Relaxed surfaces of AlPt3 (Pm-3m)

Miller indices refer to the conventional cell with roughly a = 3.9 Å. A slab's termination, or an adsorbate's site, needn't be the most stable one. Unless it was free, the lattice is the bulk crystal's, which may come from another functional.

A (111) slab with H added as an adsorbate (4 Al, 1 H and 12 Pt atoms), relaxed in RPBE with the first 8 atoms held:
17
Lattice="5.5731 0 0 2.7865 4.8264 0 0 0 21.0456" pbc="T T F"
Al 0 0 5.923
Pt 4.201 2.425 5.883
Pt 6.945 2.425 5.883
Pt 5.573 4.802 5.883
Pt 1.393 0.804 8.135
Pt 4.18 0.804 8.135
Pt 2.787 3.218 8.135
Al 5.573 3.218 8.135
Pt 5.627 1.612 10.391
Pt 4.166 3.977 10.388
Pt 6.944 4.061 10.391
Al 2.789 1.608 10.507
Al 2.796 4.825 12.592
Pt 2.693 0.016 12.695
Pt 4.224 2.319 12.69
Pt 1.462 2.494 12.7
H 2.773 1.605 13.709

A (111) slab with H added as an adsorbate (4 Al, 1 H and 12 Pt atoms), relaxed in RPBE with the first 8 atoms held:
17
Lattice="5.5731 0 0 2.7865 4.8264 0 0 0 21.0456" pbc="T T F"
Al 0 0 5.923
Pt 4.201 2.425 5.883
Pt 6.945 2.425 5.883
Pt 5.573 4.802 5.883
Pt 1.393 0.804 8.135
Pt 4.18 0.804 8.135
Pt 2.787 3.218 8.135
Al 5.573 3.218 8.135
Pt 5.576 1.595 10.396
Pt 4.094 3.93 10.414
Pt 6.882 4.057 10.376
Al 2.739 1.59 10.482
Pt 2.623 0.023 12.648
Al 5.545 0.004 12.603
Pt 7.014 2.497 12.643
Pt 4.186 2.286 12.767
H 3.75 1.937 14.256

A (111) slab (4 Al and 12 Pt atoms), relaxed in RPBE with the first 8 atoms held:
16
Lattice="5.5731 0 0 2.7865 4.8264 0 0 0 21.0456" pbc="T T F"
Al 0 0 5.923
Pt 4.201 2.425 5.883
Pt 6.945 2.425 5.883
Pt 5.573 4.802 5.883
Pt 1.393 0.804 8.135
Pt 4.18 0.804 8.135
Pt 2.787 3.218 8.135
Al 5.573 3.218 8.135
Pt 5.629 1.61 10.388
Pt 4.153 3.973 10.388
Pt 6.937 4.069 10.388
Al 2.787 1.609 10.493
Al 0 0 12.611
Pt 2.673 0.02 12.663
Pt 4.219 2.305 12.663
Pt 1.467 2.501 12.663

A (111) slab with OH added as an adsorbate (4 Al, 1 H, 1 O and 12 Pt atoms), relaxed in RPBE with the first 8 atoms held:
18
Lattice="5.5731 0 0 2.7865 4.8264 0 0 0 21.0456" pbc="T T F"
Al 0 0 5.923
Pt 4.201 2.425 5.883
Pt 6.945 2.425 5.883
Pt 5.573 4.802 5.883
Pt 1.393 0.804 8.135
Pt 4.18 0.804 8.135
Pt 2.787 3.218 8.135
Al 5.573 3.218 8.135
Al 2.787 1.606 10.444
Pt 5.573 1.601 10.371
Pt 4.172 4.03 10.374
Pt 6.974 4.03 10.374
Pt 2.787 0.015 12.606
Pt 1.413 2.403 12.596
Pt 4.16 2.403 12.596
Al 2.787 4.821 13.098
O 2.787 4.757 14.846
H 5.573 0.72 15.406

A (111) slab with OH added as an adsorbate (4 Al, 1 H, 1 O and 12 Pt atoms), relaxed in RPBE with the first 8 atoms held:
18
Lattice="5.5731 0 0 2.7865 4.8264 0 0 0 21.0456" pbc="T T F"
Al 0 0 5.923
Pt 4.201 2.425 5.883
Pt 6.945 2.425 5.883
Pt 5.573 4.802 5.883
Pt 1.393 0.804 8.135
Pt 4.18 0.804 8.135
Pt 2.787 3.218 8.135
Al 5.573 3.218 8.135
Pt 4.212 3.959 10.305
Al 2.744 1.563 10.376
Pt 5.675 1.598 10.425
Pt 7.023 4.068 10.487
Pt 3.929 2.264 12.512
Pt 5.219 4.816 12.603
Pt 6.732 2.445 12.756
Al 5.413 0.098 12.91
O 7.659 4.07 14.427
H 2.783 3.636 14.951

A (111) slab (4 Al and 12 Pt atoms), relaxed in RPBE with the first 8 atoms held:
16
Lattice="5.5731 0 0 2.7865 4.8264 0 0 0 21.0456" pbc="T T F"
Al 0 0 5.923
Pt 4.201 2.425 5.883
Pt 6.945 2.425 5.883
Pt 5.573 4.802 5.883
Pt 1.393 0.804 8.135
Pt 4.18 0.804 8.135
Pt 2.787 3.218 8.135
Al 5.573 3.218 8.135
Pt 5.573 1.611 10.387
Pt 4.181 4.021 10.387
Pt 6.965 4.021 10.387
Al 2.787 1.608 10.488
Al 0 0 12.606
Pt 2.787 0.019 12.662
Pt 1.411 2.402 12.661
Pt 4.162 2.402 12.661
